Relaxed structures from a DFT study of the reaction Br* + H* → HBr(g) (recombinative desorption) at neighbouring atoms of two dimers in one row (Si-Br and Si-H) on otherwise H-covered Si(001)-2×1

They can include metastable forms and reference structures, such as a clean host or a free molecule. Learned potentials proposed many of the starting structures, and made any amorphous part.

A slab (BrH47Si112), relaxed in r2SCAN+rVV10 with the first 64 atoms held:
160
Lattice="15.3748 0 0 0 15.3748 0 0 0 25" pbc="T T F"
H 1.922 0.789 6
H 5.766 0.789 6
H 9.609 0.789 6
H 13.453 0.789 6
H 1.922 3.055 6
H 5.766 3.055 6
H 9.609 3.055 6
H 13.453 3.055 6
H 1.922 4.633 6
H 5.766 4.633 6
H 9.609 4.633 6
H 13.453 4.633 6
H 1.922 6.899 6
H 5.766 6.899 6
H 9.609 6.899 6
H 13.453 6.899 6
H 1.922 8.476 6
H 5.766 8.476 6
H 9.609 8.476 6
H 13.453 8.476 6
H 1.922 10.742 6
H 5.766 10.742 6
H 9.609 10.742 6
H 13.453 10.742 6
H 1.922 12.32 6
H 5.766 12.32 6
H 9.609 12.32 6
H 13.453 12.32 6
H 1.922 14.586 6
H 5.766 14.586 6
H 9.609 14.586 6
H 13.453 14.586 6
Si 1.922 1.922 6.968
Si 5.766 1.922 6.968
Si 9.609 1.922 6.968
Si 13.453 1.922 6.968
Si 1.922 5.766 6.968
Si 5.766 5.766 6.968
Si 9.609 5.766 6.968
Si 13.453 5.766 6.968
Si 1.922 9.609 6.968
Si 5.766 9.609 6.968
Si 9.609 9.609 6.968
Si 13.453 9.609 6.968
Si 1.922 13.453 6.968
Si 5.766 13.453 6.968
Si 9.609 13.453 6.968
Si 13.453 13.453 6.968
Si 0 1.922 8.327
Si 3.844 1.922 8.327
Si 7.687 1.922 8.327
Si 11.531 1.922 8.327
Si 0 5.766 8.327
Si 3.844 5.766 8.327
Si 7.687 5.766 8.327
Si 11.531 5.766 8.327
Si 0 9.609 8.327
Si 3.844 9.609 8.327
Si 7.687 9.609 8.327
Si 11.531 9.609 8.327
Si 0 13.453 8.327
Si 3.844 13.453 8.327
Si 7.687 13.453 8.327
Si 11.531 13.453 8.327
Si 3.877 0 9.684
Si 7.654 0 9.685
Si 11.564 0 9.685
Si 15.342 0 9.684
Si 3.875 3.843 9.683
Si 7.654 3.844 9.684
Si 11.565 3.844 9.684
Si 15.342 3.844 9.684
Si 3.875 7.687 9.683
Si 7.654 7.687 9.684
Si 11.566 7.687 9.683
Si 15.343 7.687 9.684
Si 3.875 11.532 9.683
Si 7.654 11.531 9.684
Si 11.564 11.531 9.684
Si 15.342 11.531 9.684
Si 1.922 0 10.958
Si 9.609 0 10.959
Si 1.922 3.844 10.959
Si 9.61 3.843 10.958
Si 1.922 7.687 10.959
Si 9.611 7.687 10.955
Si 1.922 11.531 10.959
Si 9.61 11.532 10.957
Si 5.766 0 11.127
Si 13.453 0 11.127
Si 5.763 3.842 11.124
Si 13.453 3.843 11.126
Si 5.764 7.687 11.124
Si 13.454 7.687 11.127
Si 5.763 11.533 11.124
Si 13.453 11.532 11.126
Si 1.922 1.922 12.274
Si 9.609 1.922 12.275
Si 1.923 5.766 12.275
Si 9.615 5.767 12.272
Si 1.923 9.609 12.275
Si 9.615 9.607 12.272
Si 1.922 13.453 12.274
Si 9.609 13.452 12.275
Si 5.765 1.922 12.528
Si 13.453 1.922 12.529
Si 5.758 5.764 12.523
Si 13.456 5.765 12.528
Si 5.758 9.61 12.523
Si 13.456 9.61 12.528
Si 5.765 13.453 12.528
Si 13.453 13.453 12.529
Si 0.11 1.922 13.768
Si 3.734 1.922 13.768
Si 7.796 1.924 13.769
Si 11.421 1.922 13.769
Si 0.111 5.766 13.769
Si 3.734 5.766 13.772
Si 7.791 5.753 13.754
Si 11.426 5.764 13.769
Si 0.111 9.609 13.768
Si 3.733 9.609 13.772
Si 7.791 9.621 13.754
Si 11.426 9.611 13.769
Si 0.11 13.453 13.768
Si 3.734 13.453 13.768
Si 7.796 13.451 13.769
Si 11.421 13.452 13.769
Si 8.408 7.687 14.94
Si 0.718 0 14.987
Si 3.126 0 14.988
Si 8.404 0 14.988
Si 10.813 0 14.988
Si 0.718 3.844 14.988
Si 3.127 3.843 14.99
Si 8.405 3.845 14.992
Si 10.813 3.844 14.99
Si 0.72 7.687 14.988
Si 3.129 7.688 14.993
Si 10.819 7.687 14.985
Si 0.718 11.531 14.988
Si 3.127 11.532 14.989
Si 8.405 11.53 14.992
Si 10.813 11.531 14.99
H 0.182 0 16.381
H 3.662 0.001 16.381
H 7.869 -0.001 16.381
H 11.348 0 16.382
H 0.181 3.843 16.381
H 3.663 3.842 16.383
H 11.349 3.846 16.383
H 7.864 3.852 16.382
H 0.182 7.687 16.381
H 3.662 7.688 16.387
H 11.31 7.688 16.394
H 0.182 11.53 16.381
H 3.662 11.534 16.382
H 7.863 11.523 16.382
H 11.349 11.529 16.383
Br 7.559 7.685 17.029

A slab (H46Si112), relaxed in r2SCAN+rVV10 with the first 64 atoms held:
158
Lattice="15.3748 0 0 0 15.3748 0 0 0 25" pbc="T T F"
H 1.922 0.789 6
H 5.766 0.789 6
H 9.609 0.789 6
H 13.453 0.789 6
H 1.922 3.055 6
H 5.766 3.055 6
H 9.609 3.055 6
H 13.453 3.055 6
H 1.922 4.633 6
H 5.766 4.633 6
H 9.609 4.633 6
H 13.453 4.633 6
H 1.922 6.899 6
H 5.766 6.899 6
H 9.609 6.899 6
H 13.453 6.899 6
H 1.922 8.476 6
H 5.766 8.476 6
H 9.609 8.476 6
H 13.453 8.476 6
H 1.922 10.742 6
H 5.766 10.742 6
H 9.609 10.742 6
H 13.453 10.742 6
H 1.922 12.32 6
H 5.766 12.32 6
H 9.609 12.32 6
H 13.453 12.32 6
H 1.922 14.586 6
H 5.766 14.586 6
H 9.609 14.586 6
H 13.453 14.586 6
Si 1.922 1.922 6.968
Si 5.766 1.922 6.968
Si 9.609 1.922 6.968
Si 13.453 1.922 6.968
Si 1.922 5.766 6.968
Si 5.766 5.766 6.968
Si 9.609 5.766 6.968
Si 13.453 5.766 6.968
Si 1.922 9.609 6.968
Si 5.766 9.609 6.968
Si 9.609 9.609 6.968
Si 13.453 9.609 6.968
Si 1.922 13.453 6.968
Si 5.766 13.453 6.968
Si 9.609 13.453 6.968
Si 13.453 13.453 6.968
Si 0 1.922 8.327
Si 3.844 1.922 8.327
Si 7.687 1.922 8.327
Si 11.531 1.922 8.327
Si 0 5.766 8.327
Si 3.844 5.766 8.327
Si 7.687 5.766 8.327
Si 11.531 5.766 8.327
Si 0 9.609 8.327
Si 3.844 9.609 8.327
Si 7.687 9.609 8.327
Si 11.531 9.609 8.327
Si 0 13.453 8.327
Si 3.844 13.453 8.327
Si 7.687 13.453 8.327
Si 11.531 13.453 8.327
Si 3.88 0 9.686
Si 7.655 0 9.684
Si 11.568 0.002 9.68
Si 15.342 0 9.684
Si 3.872 3.842 9.678
Si 7.654 3.843 9.679
Si 11.573 3.843 9.677
Si 15.345 3.843 9.681
Si 3.879 7.691 9.684
Si 7.66 7.69 9.686
Si 11.57 7.69 9.681
Si 15.344 7.688 9.683
Si 3.87 11.533 9.682
Si 7.649 11.527 9.691
Si 11.545 11.521 9.703
Si 15.336 11.533 9.683
Si 9.615 3.82 10.941
Si 9.613 15.362 10.949
Si 1.923 0 10.957
Si 1.922 3.844 10.958
Si 1.924 7.691 10.958
Si 9.618 7.692 10.958
Si 1.916 11.536 10.956
Si 9.584 11.507 10.998
Si 5.76 3.838 11.112
Si 13.459 3.84 11.121
Si 5.77 7.704 11.127
Si 13.457 7.695 11.126
Si 5.754 11.547 11.124
Si 13.449 11.538 11.127
Si 5.77 15.372 11.131
Si 13.454 15.372 11.125
Si 9.64 5.754 12.238
Si 1.923 1.922 12.273
Si 9.612 1.91 12.268
Si 1.925 5.768 12.27
Si 1.918 9.614 12.271
Si 1.922 13.455 12.277
Si 9.6 13.451 12.277
Si 9.614 9.563 12.353
Si 5.767 1.926 12.525
Si 13.455 1.921 12.525
Si 5.742 5.767 12.496
Si 13.471 5.765 12.513
Si 5.75 9.631 12.529
Si 13.461 9.62 12.529
Si 5.784 13.458 12.542
Si 13.441 13.455 12.535
Si 7.78 5.749 13.699
Si 11.444 5.761 13.745
Si 0.111 1.922 13.766
Si 3.736 1.922 13.766
Si 7.8 1.934 13.763
Si 11.423 1.916 13.763
Si 0.116 5.767 13.767
Si 3.733 5.768 13.768
Si 0.112 9.616 13.77
Si 3.724 9.622 13.768
Si 11.459 9.661 13.804
Si 7.816 13.422 13.784
Si 11.407 13.443 13.77
Si 0.105 13.456 13.765
Si 3.74 13.456 13.765
Si 7.72 9.796 13.858
Si 8.508 7.769 14.581
Si 10.863 7.701 14.946
Si 0.719 0.001 14.986
Si 3.128 0 14.986
Si 8.394 0.001 14.977
Si 0.72 3.844 14.985
Si 3.128 3.843 14.985
Si 8.424 3.866 14.973
Si 10.829 3.85 14.975
Si 0.721 7.691 14.985
Si 3.13 7.694 14.984
Si 0.717 11.539 14.99
Si 3.125 11.542 14.992
Si 10.747 11.554 15.019
Si 10.803 15.373 14.983
Si 8.321 11.609 15.226
H 0.184 0.005 16.38
H 3.662 0.005 16.38
H 7.867 0.018 16.374
H 11.342 0.007 16.375
H 0.184 3.847 16.379
H 3.664 3.847 16.379
H 7.873 3.899 16.36
H 11.356 3.861 16.372
H 11.208 7.639 16.396
H 0.188 7.686 16.379
H 3.667 7.692 16.377
H 0.177 11.535 16.382
H 3.662 11.534 16.384
H 11.389 11.564 16.368

A slab (H46Si112), relaxed in r2SCAN+rVV10 with the first 64 atoms held:
158
Lattice="15.3748 0 0 0 15.3748 0 0 0 25" pbc="T T F"
H 1.922 0.789 6
H 5.766 0.789 6
H 9.609 0.789 6
H 13.453 0.789 6
H 1.922 3.055 6
H 5.766 3.055 6
H 9.609 3.055 6
H 13.453 3.055 6
H 1.922 4.633 6
H 5.766 4.633 6
H 9.609 4.633 6
H 13.453 4.633 6
H 1.922 6.899 6
H 5.766 6.899 6
H 9.609 6.899 6
H 13.453 6.899 6
H 1.922 8.476 6
H 5.766 8.476 6
H 9.609 8.476 6
H 13.453 8.476 6
H 1.922 10.742 6
H 5.766 10.742 6
H 9.609 10.742 6
H 13.453 10.742 6
H 1.922 12.32 6
H 5.766 12.32 6
H 9.609 12.32 6
H 13.453 12.32 6
H 1.922 14.586 6
H 5.766 14.586 6
H 9.609 14.586 6
H 13.453 14.586 6
Si 1.922 1.922 6.968
Si 5.766 1.922 6.968
Si 9.609 1.922 6.968
Si 13.453 1.922 6.968
Si 1.922 5.766 6.968
Si 5.766 5.766 6.968
Si 9.609 5.766 6.968
Si 13.453 5.766 6.968
Si 1.922 9.609 6.968
Si 5.766 9.609 6.968
Si 9.609 9.609 6.968
Si 13.453 9.609 6.968
Si 1.922 13.453 6.968
Si 5.766 13.453 6.968
Si 9.609 13.453 6.968
Si 13.453 13.453 6.968
Si 0 1.922 8.327
Si 3.844 1.922 8.327
Si 7.687 1.922 8.327
Si 11.531 1.922 8.327
Si 0 5.766 8.327
Si 3.844 5.766 8.327
Si 7.687 5.766 8.327
Si 11.531 5.766 8.327
Si 0 9.609 8.327
Si 3.844 9.609 8.327
Si 7.687 9.609 8.327
Si 11.531 9.609 8.327
Si 0 13.453 8.327
Si 3.844 13.453 8.327
Si 7.687 13.453 8.327
Si 11.531 13.453 8.327
Si 3.872 0.001 9.678
Si 7.654 0 9.679
Si 11.573 0.001 9.677
Si 15.345 0.001 9.681
Si 3.88 3.843 9.686
Si 7.655 3.843 9.684
Si 11.568 3.842 9.68
Si 15.342 3.843 9.684
Si 3.87 7.685 9.682
Si 7.649 7.691 9.691
Si 11.545 7.697 9.702
Si 15.336 7.686 9.683
Si 3.879 11.527 9.684
Si 7.66 11.529 9.686
Si 11.571 11.528 9.681
Si 15.344 11.53 9.683
Si 9.615 0.024 10.94
Si 9.613 3.857 10.949
Si 1.922 0 10.958
Si 1.923 3.844 10.957
Si 1.916 7.682 10.956
Si 9.584 7.711 10.999
Si 1.924 11.527 10.958
Si 9.618 11.527 10.958
Si 5.76 0.006 11.112
Si 13.459 0.003 11.121
Si 5.769 3.846 11.13
Si 13.453 3.846 11.125
Si 5.754 7.671 11.124
Si 13.449 7.68 11.127
Si 5.77 11.514 11.127
Si 13.457 11.523 11.126
Si 9.64 13.465 12.237
Si 1.923 1.922 12.273
Si 9.612 1.934 12.268
Si 1.922 5.763 12.277
Si 9.6 5.768 12.277
Si 1.918 9.604 12.271
Si 1.925 13.451 12.27
Si 9.614 9.656 12.353
Si 5.767 1.917 12.525
Si 13.455 1.922 12.525
Si 5.784 5.76 12.542
Si 13.441 5.763 12.535
Si 5.75 9.588 12.529
Si 13.461 9.598 12.529
Si 5.743 13.452 12.496
Si 13.471 13.453 12.513
Si 7.781 13.468 13.699
Si 11.444 13.457 13.745
Si 0.111 1.921 13.766
Si 3.736 1.921 13.766
Si 7.8 1.909 13.763
Si 11.423 1.927 13.763
Si 0.105 5.762 13.766
Si 3.74 5.763 13.765
Si 7.814 5.795 13.783
Si 11.407 5.776 13.77
Si 0.112 9.602 13.77
Si 3.724 9.597 13.768
Si 11.459 9.558 13.804
Si 0.116 13.451 13.766
Si 3.733 13.451 13.768
Si 7.721 9.422 13.859
Si 8.509 11.449 14.582
Si 10.864 11.518 14.947
Si 0.72 -0.001 14.985
Si 3.128 0 14.985
Si 0.719 3.843 14.986
Si 3.127 3.843 14.986
Si 8.393 3.841 14.977
Si 10.803 3.846 14.983
Si 0.717 7.679 14.99
Si 3.124 7.677 14.992
Si 10.748 7.665 15.019
Si 0.721 11.527 14.984
Si 3.13 11.525 14.984
Si 8.425 15.352 14.973
Si 10.829 15.368 14.975
Si 8.322 7.609 15.224
H 0.184 3.838 16.38
H 3.662 3.84 16.38
H 7.866 3.824 16.374
H 11.342 3.838 16.376
H 0.177 7.683 16.382
H 3.662 7.684 16.385
H 11.388 7.655 16.368
H 0.188 11.531 16.379
H 3.666 11.527 16.377
H 11.21 11.58 16.396
H 7.874 15.318 16.359
H 0.184 15.37 16.379
H 3.664 15.372 16.379
H 11.356 15.358 16.371

A slab (H46Si112), relaxed in r2SCAN+rVV10 with the first 64 atoms held:
158
Lattice="15.3748 0 0 0 15.3748 0 0 0 25" pbc="T T F"
H 1.922 0.789 6
H 5.766 0.789 6
H 9.609 0.789 6
H 13.453 0.789 6
H 1.922 3.055 6
H 5.766 3.055 6
H 9.609 3.055 6
H 13.453 3.055 6
H 1.922 4.633 6
H 5.766 4.633 6
H 9.609 4.633 6
H 13.453 4.633 6
H 1.922 6.899 6
H 5.766 6.899 6
H 9.609 6.899 6
H 13.453 6.899 6
H 1.922 8.476 6
H 5.766 8.476 6
H 9.609 8.476 6
H 13.453 8.476 6
H 1.922 10.742 6
H 5.766 10.742 6
H 9.609 10.742 6
H 13.453 10.742 6
H 1.922 12.32 6
H 5.766 12.32 6
H 9.609 12.32 6
H 13.453 12.32 6
H 1.922 14.586 6
H 5.766 14.586 6
H 9.609 14.586 6
H 13.453 14.586 6
Si 1.922 1.922 6.968
Si 5.766 1.922 6.968
Si 9.609 1.922 6.968
Si 13.453 1.922 6.968
Si 1.922 5.766 6.968
Si 5.766 5.766 6.968
Si 9.609 5.766 6.968
Si 13.453 5.766 6.968
Si 1.922 9.609 6.968
Si 5.766 9.609 6.968
Si 9.609 9.609 6.968
Si 13.453 9.609 6.968
Si 1.922 13.453 6.968
Si 5.766 13.453 6.968
Si 9.609 13.453 6.968
Si 13.453 13.453 6.968
Si 0 1.922 8.327
Si 3.844 1.922 8.327
Si 7.687 1.922 8.327
Si 11.531 1.922 8.327
Si 0 5.766 8.327
Si 3.844 5.766 8.327
Si 7.687 5.766 8.327
Si 11.531 5.766 8.327
Si 0 9.609 8.327
Si 3.844 9.609 8.327
Si 7.687 9.609 8.327
Si 11.531 9.609 8.327
Si 0 13.453 8.327
Si 3.844 13.453 8.327
Si 7.687 13.453 8.327
Si 11.531 13.453 8.327
Si 3.876 0 9.683
Si 7.656 0 9.684
Si 11.567 0 9.681
Si 15.343 0 9.683
Si 3.876 3.843 9.683
Si 7.655 3.844 9.684
Si 11.567 3.843 9.682
Si 15.343 3.843 9.683
Si 3.876 7.687 9.684
Si 7.656 7.688 9.686
Si 11.56 7.688 9.687
Si 15.341 7.687 9.683
Si 3.875 11.531 9.684
Si 7.656 11.53 9.686
Si 11.56 11.53 9.688
Si 15.34 11.531 9.684
Si 1.922 0 10.958
Si 9.613 0.001 10.954
Si 1.922 3.844 10.958
Si 9.612 3.842 10.954
Si 1.921 7.687 10.957
Si 9.606 7.692 10.968
Si 1.92 11.531 10.957
Si 9.605 11.528 10.969
Si 5.765 0.001 11.123
Si 13.455 0.001 11.124
Si 5.765 3.842 11.123
Si 13.455 3.843 11.124
Si 5.765 7.687 11.125
Si 13.453 7.687 11.125
Si 5.764 11.532 11.125
Si 13.452 11.532 11.126
Si 1.922 1.922 12.274
Si 9.611 1.921 12.27
Si 1.921 5.765 12.273
Si 9.613 5.764 12.272
Si 1.919 9.609 12.273
Si 9.61 9.61 12.301
Si 1.921 13.453 12.273
Si 9.612 13.455 12.273
Si 5.766 1.921 12.527
Si 13.454 1.922 12.526
Si 5.76 5.764 12.523
Si 13.455 5.763 12.525
Si 5.754 9.609 12.525
Si 13.455 9.609 12.527
Si 5.761 13.454 12.524
Si 13.454 13.455 12.525
Si 0.109 1.922 13.766
Si 3.735 1.922 13.767
Si 7.799 1.921 13.763
Si 11.422 1.922 13.765
Si 0.109 5.765 13.767
Si 3.733 5.765 13.767
Si 7.79 5.754 13.758
Si 11.426 5.762 13.765
Si 0.109 9.609 13.768
Si 3.728 9.609 13.768
Si 7.767 9.611 13.787
Si 11.435 9.61 13.779
Si 0.109 13.454 13.766
Si 3.733 13.453 13.767
Si 7.791 13.462 13.759
Si 11.425 13.457 13.765
Si 8.423 7.678 14.931
Si 8.421 11.541 14.937
Si 0.718 0 14.987
Si 3.126 0.001 14.987
Si 8.405 0.003 14.986
Si 10.813 0.001 14.986
Si 0.717 3.843 14.987
Si 3.125 3.843 14.987
Si 8.406 3.84 14.985
Si 10.814 3.842 14.985
Si 0.716 7.687 14.986
Si 3.125 7.687 14.987
Si 10.822 7.683 14.985
Si 0.716 11.532 14.986
Si 3.125 11.532 14.987
Si 10.82 11.536 14.985
H 0.182 0 16.38
H 3.662 0.001 16.38
H 7.866 0.005 16.379
H 11.347 0.003 16.38
H 0.181 3.842 16.38
H 3.66 3.844 16.381
H 7.867 3.841 16.377
H 11.348 3.842 16.379
H 0.18 7.687 16.38
H 3.66 7.688 16.381
H 11.347 7.672 16.382
H 0.18 11.532 16.38
H 3.66 11.532 16.381
H 11.346 11.546 16.381
